Relaxed crystal structures

YAuZn11 (C2/m), relaxed in r2SCAN:
{"group": "C2/m", "cell": {"a": 5.16, "b": 12.525, "c": 6.742, "beta": 112.31}, "sites": [["Y", "2a", 0, 0, 0], ["Au", "2c", 0, 0, 0.5], ["Zn", "2d", 0, 0.5, 0.5], ["Zn", "4e", 0.25, 0.25, 0], ["Zn", "8j", 0.0999, 0.3899, 0.214], ["Zn", "8j", 0.1833, 0.1789, 0.3528]]}

Y3Au7Ga4 (C2/m), relaxed in r2SCAN:
{"group": "C2/m", "cell": {"a": 16.202, "b": 4.34, "c": 9.359, "beta": 124.33}, "sites": [["Y", "2a", 0, 0, 0], ["Y", "4i", 0.3184, 0, 0.3247], ["Au", "2c", 0, 0, 0.5], ["Au", "4i", 0.1407, 0, 0.4021], ["Au", "4i", 0.3146, 0, 0.9548], ["Au", "4i", 0.4997, 0, 0.7309], ["Ga", "4i", 0.1246, 0, 0.8413], ["Ga", "4i", 0.324, 0, 0.6947]]}

YAuZn4 (P-6m2), relaxed in r2SCAN:
{"group": "P-6m2", "cell": {"a": 5.27, "c": 4.307}, "sites": [["Y", "1a", 0, 0, 0], ["Au", "1c", "1/3", "2/3", 0], ["Zn", "1e", "2/3", "1/3", 0], ["Zn", "3k", 0.5028, 0.4972, 0.5]]}

YPt2Au3 (Imm2), relaxed in r2SCAN:
{"group": "Imm2", "cell": {"a": 5.388, "b": 5.461, "c": 7.573}, "sites": [["Y", "2a", 0, 0, 0], ["Pt", "4d", 0, 0.2493, 0.3656], ["Au", "2b", 0, 0.5, 0.7392], ["Au", "4c", 0.2493, 0, 0.6147]]}

YPt2Au3 (P6/mmm), relaxed in r2SCAN:
{"group": "P6/mmm", "cell": {"a": 5.394, "c": 4.602}, "sites": [["Y", "1a", 0, 0, 0], ["Pt", "2c", "1/3", "2/3", 0], ["Au", "3g", 0.5, 0, 0.5]]}

YPt2Au3 (P-62m), relaxed in r2SCAN:
{"group": "P-62m", "cell": {"a": 5.346, "c": 4.571}, "sites": [["Y", "1a", 0, 0, 0], ["Pt", "2c", "1/3", "2/3", 0], ["Au", "3g", 0.4251, 0, 0.5]]}
